Relaxed structures: amorphous Zn32Al31In28Sn9 oxide

A learned potential made each cell by melting and quenching, and DFT then relaxed it at 0 K.

A cell of the glass, with its volume free (Al13In11O57Sn4Zn13), relaxed in r2SCAN+rVV10:
98
Lattice="10.7329 0 0 0 10.7329 0 0 0 10.7329" pbc="T T T"
Al 8.162 6.459 0.12
O 3.801 7.761 0.104
Sn 0.077 1.334 0.272
O 6.551 7.241 0.443
O 3.306 10.682 0.545
In 2.034 4.235 0.618
O 1.892 2.157 0.723
In 6.544 3.441 0.815
O 8.288 4.878 0.902
Zn 4.727 6.246 0.928
O 9.079 7.714 1.035
O 10.405 10.278 1.036
Zn 5.476 0.213 1.133
Al 9.863 4.178 1.263
O 7.521 0.074 1.449
Zn 3.089 9.012 1.536
O 9.683 2.438 1.593
O 1.293 8.209 1.591
O 4.703 1.916 1.766
O 3.238 5.379 1.825
Al 3.032 1.241 1.862
In 7.305 8.722 1.85
O 0.342 4.96 2.292
O 5.315 9.208 2.325
Zn 8.342 1.367 2.544
O 6.92 3.142 2.784
In 1.816 6.612 2.774
In 10.349 8.887 2.767
O 3.145 10.497 3.059
O 2.224 2.103 3.263
O 8.342 8.739 3.61
Zn 5.162 2.27 3.661
O 3.336 7.809 3.983
O 0.157 10.461 4.011
O 0.161 7.286 4.108
Zn 10.44 5.326 4.185
Sn 4.605 9.492 4.23
Al 7.733 3.447 4.308
O 8.346 1.782 4.453
O 5.633 0.559 4.606
Sn 2.229 3.504 4.629
O 8.534 4.967 4.622
O 2.081 5.481 4.607
In 1.931 0.437 4.683
O 4.218 3.582 4.761
O 0.221 3.591 5.017
Zn 9.594 0.409 5.151
Al 7.66 8.764 5.238
Al 3.119 6.688 5.334
O 5.935 8.284 5.315
O 6.544 3.127 5.534
Al 6.961 1.129 5.714
O 4.597 5.982 5.824
O 3.313 9.99 5.781
O 7.979 10.343 5.851
Zn 0.057 7.761 6.021
O 2.208 2.04 6.051
Al 5.297 4.31 6.061
O 8.605 7.654 6.26
Sn 8.551 5.59 6.561
O 10.205 1.383 6.692
Al 10.585 3.069 6.664
O 10.498 5.987 6.802
Al 5.658 7.055 6.834
O 2.442 7.411 6.791
O 0.677 9.446 6.831
O 6.637 5.517 6.89
Al 2.408 9.152 7.002
O 9.09 3.817 7.421
O 6.917 1.362 7.453
O 4.601 3.835 7.658
In 2.771 2.815 7.92
O 0.958 3.677 7.883
O 6.46 8.271 7.876
In 10.303 10.701 8.132
Zn 8.329 8.091 8.237
O 4.634 6.633 8.429
Zn 8.092 2.534 8.468
O 3.075 9.307 8.639
Zn 5.632 1.181 8.806
In 10.642 5.333 8.82
O 3.749 1.341 8.882
Al 4.582 4.953 9.012
O 8.657 6.305 9.147
In 2.641 7.141 9.112
O 9.149 9.424 9.287
O 1.15 0.458 9.439
O 2.856 4.898 9.506
Al 2.84 0.05 9.608
O 9.401 1.401 9.554
O 0.678 7.163 9.551
In 5.429 8.395 9.635
O 6.887 2.203 10.01
O 5.997 10.32 10.046
Zn 7.95 0.179 10.23
O 0.091 4.131 10.515
O 5.421 4.796 10.523
Zn 10.533 8.559 10.633

A cell of the glass, with its volume free (Al12In12O57Sn4Zn13), relaxed in r2SCAN+rVV10:
98
Lattice="10.8012 0 0 0 10.8012 0 0 0 10.8012" pbc="T T T"
O 2.358 6.162 0.249
O 5.644 7.172 0.246
Al 6.978 8.285 0.265
Zn 10.72 10.124 0.284
Al 5.824 0.738 0.584
O 3.26 9.077 0.568
O 1.861 3.186 0.756
O 6.188 9.745 0.906
O 7.563 4.836 0.955
O 10.127 5.6 0.993
O 4.521 4.739 1.151
O 9.45 2.373 1.297
O 6.472 2.238 1.358
In 0.112 3.748 1.544
O 8.098 7.693 1.55
Al 8.528 5.966 1.949
Sn 4.406 9.44 2.1
O 10.18 10.219 2.113
O 4.947 0.529 2.324
Zn 3.266 5.787 2.3
In 5.865 3.843 2.556
Zn 9.081 1.202 2.695
O 4.443 7.68 3.019
In 8.615 8.925 3.172
O 7.076 5.435 3.312
O 1.856 6.827 3.34
Zn 0.866 10.013 3.32
O 2.766 9.596 3.364
O 7.73 0.059 3.497
O 0.817 4.181 3.466
O 9.534 6.164 3.486
Al 6.09 0.735 3.684
O 4.3 4.79 3.809
Al 0.457 5.863 3.878
O 6.19 2.403 4.202
Al 2.969 7.943 4.217
O 9.853 2.02 4.364
Zn 1.13 2.503 4.406
In 5.683 6.559 4.376
O 7.26 8.091 4.561
O 10.216 9.089 4.592
O 1.104 0.527 4.804
Zn 8.319 5.515 4.91
O 5.146 10.661 4.899
O 2.981 2.433 5.084
In 3.101 0.259 5.345
Al 3.699 4.073 5.317
O 3.888 6.874 5.4
In 9.877 0.079 5.629
O 0.382 6.182 5.586
O 8.03 3.796 5.74
Al 9.494 2.908 5.843
Al 6.501 2.961 5.84
O 2.463 8.898 5.778
O 5.147 3.929 6.336
O 6.824 6.148 6.298
In 0.411 8.116 6.304
O 2.531 4.517 6.544
O 10.697 3.879 6.631
Sn 7.368 8.048 6.582
In 5.758 10.673 6.912
O 9.456 1.552 6.96
Al 1.079 5.358 7.032
O 5.462 8.635 7.011
O 7.901 9.977 6.998
O 6.589 1.776 7.172
Sn 3.554 7.734 7.194
O 9.236 7.586 7.265
O 3.852 0.856 7.353
Zn 2.694 2.685 7.356
O 10.758 9.846 7.356
Zn 5.763 5.208 7.734
O 1.668 7.015 7.663
O 1.086 2.217 8.428
Al 10.594 3.421 8.369
O 4.375 6.36 8.428
Zn 0.411 0.472 8.522
Zn 8.279 1.284 8.499
Sn 9.266 9.049 8.698
O 0.503 4.987 8.768
O 3.397 8.98 8.797
In 5.251 2.25 8.859
O 9.149 3.01 9.176
O 3.46 3.174 9.165
O 6.302 4.085 9.269
O 7.579 8.39 9.446
O 9.53 0.036 9.581
O 6.825 1.208 9.872
Al 3.166 10.216 10.001
O 10.61 8.367 10.067
O 1.552 0.094 10.162
Zn 2.167 1.959 10.176
In 0.438 6.442 10.229
In 3.809 7.37 10.181
O 4.304 0.713 10.371
Zn 3.128 4.372 10.626
Zn 5.988 5.334 10.703
In 7.907 3.031 10.784

A cell of the glass, with its volume free (Al14In12O59Sn3Zn14), relaxed in r2SCAN+rVV10:
102
Lattice="10.7108 0 0 0 10.7108 0 0 0 10.7108" pbc="T T T"
Zn 9.031 2.47 0.091
O 4.662 8.873 0.105
O 10.22 5.808 0.305
Al 1.254 5.597 0.415
O 7.255 6.949 0.402
Zn 6.691 8.782 0.53
In 2.052 2.701 0.623
O 2.036 7.158 0.593
O 9.944 8.55 0.554
O 5.228 0.818 0.655
O 8.979 0.644 0.788
O 6.692 4.198 0.829
Al 3.8 7.385 0.816
Al 6.31 5.826 1.394
Al 4.608 10.033 1.535
O 3.764 3.156 1.727
O 1.516 4.506 1.725
Zn 1.102 8.385 1.701
In 9.197 6.898 1.814
O 4.694 6.238 1.87
Al 4.939 1.94 1.968
O 9.217 3.306 1.954
O 3.431 8.76 2.239
O 6.174 9.514 2.23
O 0.976 1.723 2.273
Zn 9.947 0.676 2.372
Al 7.631 3.737 2.557
O 0.404 9.828 2.737
O 6.301 2.57 2.835
O 7.485 5.61 2.763
O 4.109 0.55 2.862
Zn 3.641 4.614 3.001
In 0.271 3.535 3.088
O 0.355 7.038 3.053
In 2.061 0.243 3.294
O 8.545 8.177 3.372
In 7.248 9.928 3.911
O 8.945 0.333 4.03
Zn 1.489 6.092 4.327
In 3.968 8.299 4.251
O 7.869 3.513 4.399
O 1.811 4.199 4.365
O 4.76 3.962 4.536
O 3.504 6.309 4.493
In 10.565 8.606 4.473
Al 6.198 2.91 4.691
In 7.615 6.687 4.667
O 2.082 9.25 4.691
Zn 4.428 0.722 4.943
O 10.619 2.335 4.932
O 6.137 8.319 4.882
O 6.231 1.109 5.021
O 9.563 5.433 5.016
O 2.608 1.232 5.093
Al 9.754 0.861 5.47
Al 4.31 5.265 5.752
Sn 9.247 3.588 5.873
O 0.965 7.134 5.947
O 9.063 7.849 5.933
O 6.089 5.822 5.997
O 4.35 9.725 5.976
In 1.967 2.976 6.092
O 10.608 10.177 6.119
O 6.411 3.204 6.545
Al 5.891 9.033 6.569
O 7.376 10.035 6.609
In 2.192 10.313 6.561
O 8.873 1.752 6.726
Sn 9.997 6.28 6.901
O 3.633 3.975 6.965
O 0.29 4.171 6.968
In 6.843 1.315 7.207
Al 6.778 4.758 7.195
O 3.507 6.37 7.228
O 8.522 4.835 7.346
Al 2.006 7.262 7.395
In 9.047 9.299 7.557
O 2.011 1.425 7.681
O 5.853 8.087 8.004
O 2.473 8.833 8.018
O 5.317 0.53 8.341
O 0.696 6.575 8.405
O 8.847 7.348 8.442
Zn 0.453 3.879 8.801
Sn 3.792 4.97 8.784
O 6.214 5.064 8.819
Zn 4.187 8.388 8.914
Zn 3.775 1.435 9.028
O 10.202 10.224 9.033
Zn 6.99 6.991 9.103
Zn 0.868 0.842 9.222
O 7.406 2.349 9.563
O 4.544 3.255 9.601
O 2.019 4.579 9.804
Zn 10.257 7.333 9.782
O 7.639 9.689 9.824
Al 6.25 3.622 9.941
O 4.185 6.555 9.921
Zn 6.496 0.569 9.963
O 0.113 2.552 10.056
O 2.463 0.927 10.364
Al 9.246 9.986 10.499

A cell of the glass, with its volume free (Al13In11O57Sn4Zn13), relaxed in r2SCAN+rVV10:
98
Lattice="10.6243 0 0 0 10.6243 0 0 0 10.6243" pbc="T T T"
O 7.542 2.596 0.319
O 0.138 2.331 0.371
O 1.066 9.494 0.544
In 4.436 0.521 0.623
Zn 9.284 3.625 0.634
O 5.016 4.099 0.588
Zn 4.024 8.207 0.837
Zn 1.792 3.276 0.902
Al 7.827 0.885 1.003
O 2.525 6.95 1.097
O 9.953 7.06 1.079
O 6.454 10.485 1.501
O 9.207 10.581 1.498
O 5.119 6.734 1.55
In 0.542 0.574 1.78
Zn 3.554 5.435 1.788
Sn 1.038 7.96 1.855
Sn 6.229 3.379 2.04
O 3.696 9.741 1.973
O 7.172 5.164 2.159
O 4.847 1.833 2.359
O 2.597 3.939 2.446
O 9.801 4.237 2.384
O 7.8 7.533 2.454
Zn 8.151 9.329 2.476
O 7.559 2.005 2.702
Sn 9.204 6.086 2.804
Al 6.329 6.646 2.829
O 2.396 1.271 3.221
O 1.14 9.543 3.151
Al 3.613 2.776 3.313
O 0.404 6.825 3.405
Zn 9.119 2.832 3.547
O 5.026 4.067 3.515
In 6.123 0.564 3.601
Al 2.948 10.02 3.59
O 10.425 1.419 3.665
O 7.821 10.124 4.216
O 2.97 8.363 4.444
O 6.004 7.065 4.469
Al 1.291 1.849 4.564
O 8.606 5.916 4.678
O 4.507 10.356 4.699
Zn 9.882 10.602 4.993
O 3.535 2.574 5.115
In 1.14 7.838 5.094
Zn 4.686 8.214 5.287
O 8.737 3.206 5.376
O 1.164 3.43 5.378
Zn 5.414 3.653 5.402
O 6.292 1.873 5.481
O 1.315 0.474 5.648
Al 7.176 6.323 5.777
O 10.184 8.886 5.815
In 10.105 4.623 5.98
Zn 7.395 9.682 6.02
Al 7.832 2.107 6.337
O 5.841 5.247 6.304
O 8.734 0.622 6.526
Al 2.686 3.391 6.493
O 0.535 6.391 6.485
In 4.671 0.919 6.613
O 7.332 7.901 6.678
O 2.965 5.088 7.004
O 8.402 5.635 7.083
In 9.366 7.518 7.165
O 4.477 7.599 7.188
Al 1.704 0.56 7.334
Al 4.559 5.819 7.341
O 6.18 10.345 7.434
O 4.37 2.903 7.45
O 3.201 10.267 7.558
O 1.987 2.245 7.679
O 7.621 2.728 7.994
O 10.532 4.097 8.139
Zn 9.222 0.267 8.333
Al 3.679 8.722 8.302
In 1.436 5.761 8.41
Zn 8.608 4.364 8.457
O 0.511 0.222 8.561
O 2.194 7.843 8.661
O 9.046 8.978 8.7
O 4.917 5.255 8.972
In 6.817 9.137 9.006
Zn 0.801 2.65 9.132
O 10.346 6.853 9.103
In 0.516 8.889 9.317
Al 6.978 1.908 9.364
Sn 4.017 3.301 9.449
O 5.31 1.683 9.655
O 7.787 0.402 9.77
O 2.246 4.324 9.801
O 4.683 9.073 9.775
O 7.353 7.428 10.053
Al 9.009 6.777 10.24
O 8.394 5.086 10.258
In 6.208 5.759 10.524
O 2.95 1.905 10.615

A cell of the glass, with its volume free (Al12In12O57Sn4Zn13), relaxed in r2SCAN+rVV10:
98
Lattice="10.7581 0 0 0 10.7581 0 0 0 10.7581" pbc="T T T"
O 10.644 2.941 0.032
O 6.902 0.037 0.07
In 9.518 8.073 0.243
In 3.49 1.182 0.313
O 7.427 7.835 0.413
O 5.336 2.626 0.582
O 2.066 8.127 0.634
In 10.675 0.871 0.678
In 3.77 6.941 0.778
Sn 6.008 9.354 1.128
O 0.968 5.154 1.234
In 7.315 1.605 1.383
O 8.908 5.761 1.431
Zn 9.979 4.127 1.475
Sn 6.925 6.142 1.587
O 4.332 10.502 1.682
O 2.972 2.468 1.879
O 3.645 5.122 1.876
O 9.065 0.805 1.989
O 5.338 7.509 2.006
O 10.058 8.065 2.263
Zn 1.164 8.244 2.324
Sn 4.729 3.447 2.374
O 0.743 1.058 2.562
O 6.452 4.49 2.604
Al 2.006 5.202 2.635
O 6.816 9.683 2.888
Al 9.36 6.616 2.98
O 6.375 1.978 3.224
O 9.485 3.222 3.162
Al 3.585 10.375 3.297
Al 1.831 2.141 3.414
O 7.66 6.82 3.423
O 2.272 9.272 3.408
Al 9.955 1.428 3.455
O 2.103 6.724 3.506
O 1.473 3.878 3.61
O 3.158 1.107 4.125
O 10.241 5.682 4.125
In 6.147 8.031 4.116
Zn 7.143 0.231 4.29
O 4.209 3.505 4.3
In 7.601 3.482 4.32
Al 3.055 7.997 4.436
O 4.46 9.373 4.476
O 8.893 0.779 4.734
Al 10.626 3.913 4.693
O 0.462 2.066 4.795
O 4.493 6.93 4.965
Al 4.199 2.003 5.203
Zn 4.643 5.047 5.371
Zn 0.808 6.443 5.354
O 7.132 9.165 5.586
O 6.398 4.381 5.736
O 5.606 1.11 5.791
O 9.143 3.475 5.75
O 2.025 7.937 5.901
O 0.837 4.661 6.128
Zn 5.411 9.896 6.234
In 9.94 1.497 6.444
O 10.241 7.631 6.648
Zn 8.551 8.551 6.575
O 3.492 2.363 6.776
Al 0.861 8.774 6.939
O 3.409 5.211 6.973
Zn 3.992 7.186 6.979
O 0.163 10.397 7.057
Sn 2.016 3.621 7.332
Zn 7.158 4.896 7.336
O 4.219 8.983 7.452
In 5.346 1.679 7.86
O 0.43 2.538 7.936
O 5.781 6.362 7.957
O 6.271 10.488 8.126
O 8.623 1.471 8.169
Zn 9.644 6.613 8.242
O 8.627 5.029 8.512
O 8.257 8.314 8.542
O 1.569 8.729 8.539
O 5.888 3.5 8.669
Zn 0.952 10.631 8.829
In 4.357 5.066 8.856
Al 4.785 9.762 8.883
In 9.435 3.188 9.08
In 8.134 10.44 9.102
O 4.138 0.598 9.228
O 2.788 3.654 9.264
Zn 6.633 7.436 9.279
O 3.033 6.463 9.645
O 10.732 6.896 9.806
Al 1.616 7.538 9.792
O 5.065 8.615 10.2
O 9.895 10.028 10.217
O 1.642 0.61 10.386
Al 6.384 3.694 10.352
O 7.946 3.085 10.74
Zn 1.61 3.944 10.699
O 5.921 5.386 10.689

A cell of the glass, with its volume free (Al13In11O57Sn4Zn13), relaxed in r2SCAN+rVV10:
98
Lattice="10.5879 0 0 0 10.5879 0 0 0 10.5879" pbc="T T T"
O 9.855 6.123 0.193
O 0.801 3.623 0.321
Sn 6.404 9.908 0.621
Al 4.299 1.591 0.683
O 7.656 4.296 0.722
Al 7.653 2.433 1.002
O 5.14 5.46 1.037
Zn 3.595 8.798 1.066
O 5.866 2.444 1.202
O 0.408 0.313 1.301
O 7.594 8.39 1.547
Zn 0.176 2.258 1.598
Al 3.45 6.175 1.584
O 7.543 0.621 1.737
Zn 6.259 6.946 1.661
O 2.117 7.441 1.683
O 4.59 10.444 1.668
In 9.18 4.937 1.955
O 3.492 2.259 2.19
O 8.966 2.77 2.221
In 5.172 3.92 2.421
O 4.5 7.447 2.462
O 3.187 4.84 2.782
O 10.259 8.584 2.815
O 7.573 6.098 2.944
Al 0.249 10.24 2.906
Al 0.969 7.413 2.968
O 0.131 5.864 3.053
O 0.853 2.911 3.342
Al 2.533 3.272 3.316
Zn 8.418 7.988 3.443
In 3.74 0.547 3.543
Sn 7.612 0.586 3.737
O 1.797 10.361 3.721
O 9.659 0.485 3.889
O 6.199 4.032 4.149
Zn 3.851 7.499 4.215
O 5.661 0.791 4.39
Al 7.464 5.265 4.53
In 9.855 2.449 4.635
O 9.024 4.355 4.589
O 1.713 7.575 4.591
O 3.326 2.44 4.697
Al 10.197 5.664 4.708
O 7.508 9.396 4.656
O 4.018 9.397 4.944
O 8.897 6.795 5.04
O 7.851 1.93 5.198
Zn 2 9.368 5.383
In 5.839 2.569 5.645
O 3.927 6.415 5.738
O 0.806 5.127 5.842
O 6.725 5.691 6.103
Sn 5.6 9.758 6.137
Zn 2.111 6.481 6.29
Zn 8.679 9.555 6.377
O 0.402 2.465 6.49
Zn 2.958 2.838 6.507
O 4.556 3.854 6.737
Al 5.068 5.536 6.694
O 5.576 0.98 7.141
In 8.289 6.719 7.088
O 6.974 8.624 7.056
O 1.368 9.842 7.135
Al 0.272 4.108 7.155
O 9.754 8.133 7.218
O 9.473 0.419 7.264
Al 0.601 0.894 7.429
O 4.42 9.011 7.698
O 2.471 1.545 7.822
O 9.42 4.851 7.788
O 1.589 7.065 8.139
Al 0.582 8.533 8.093
O 4.86 6.318 8.291
O 1.551 4.162 8.363
O 6.391 3.843 8.615
In 3.733 0.055 8.699
Zn 6.088 7.98 8.741
Zn 6.37 1.929 8.814
Zn 3.385 7.546 8.94
Zn 8.967 0.527 9.133
O 7.68 6.725 9.135
O 0.46 1.055 9.255
In 8.167 4.568 9.383
Sn 1.928 2.586 9.618
In 4.835 4.759 9.675
O 0.045 9.029 9.728
O 7.783 9.685 9.742
O 8.105 2.078 9.882
In 1.066 5.642 9.915
O 2.604 9.18 9.899
O 5.334 0.686 9.956
O 3.836 3.021 10.078
O 3.033 5.956 10.383
In 8.894 7.999 10.41
Al 1.19 10.319 10.398
O 5.312 8.322 10.532
O 2.655 0.932 10.569
